Relaxed crystal structures

BaRu3O6 (Cmcm), relaxed in r2SCAN:
{"group": "Cmcm", "cell": {"a": 9.028, "b": 5.133, "c": 12.447}, "sites": [["Ba", "4c", 0, 0.6888, 0.25], ["Ru", "4a", 0, 0, 0], ["Ru", "8e", 0.3407, 0, 0], ["O", "8f", 0, 0.3248, 0.0941], ["O", "16h", 0.3283, 0.341, 0.0857]]}

BaRu4O8 (I4/m), relaxed in r2SCAN:
{"group": "I4/m", "cell": {"a": 9.673, "c": 3.214}, "sites": [["Ba", "2b", 0, 0, 0.5], ["Ru", "8h", 0.3515, 0.1715, 0], ["O", "8h", 0.1396, 0.1908, 0], ["O", "8h", 0.5491, 0.1612, 0]]}

Ba3Ru4O12 (Im-3m), relaxed in r2SCAN:
{"group": "Im-3m", "cell": {"a": 7.916}, "sites": [["Ba", "6b", 0, 0.5, 0.5], ["Ru", "8c", 0.25, 0.25, 0.25], ["O", "24h", 0, 0.2542, 0.2542]]}

Ba7Ru8O24 (Pm-3m), relaxed in r2SCAN:
{"group": "Pm-3m", "cell": {"a": 7.984}, "sites": [["Ba", "1b", 0.5, 0.5, 0.5], ["Ba", "3c", 0, 0.5, 0.5], ["Ba", "3d", 0.5, 0, 0], ["Ru", "8g", 0.2457, 0.2457, 0.2457], ["O", "12i", 0, 0.254, 0.254], ["O", "12j", 0.5, 0.2496, 0.2496]]}

BaRu2O4 (Pmmn), relaxed in r2SCAN:
{"group": "Pmmn", "origin": 2, "cell": {"a": 3.306, "b": 11.927, "c": 4.875}, "sites": [["Ba", "2a", 0.25, 0.25, 1.0017], ["Ru", "4e", 0.25, -0.0034, 0.2697], ["O", "4e", 0.25, 0.0992, 0.5997], ["O", "4e", 0.25, 0.9173, 0.8926]]}
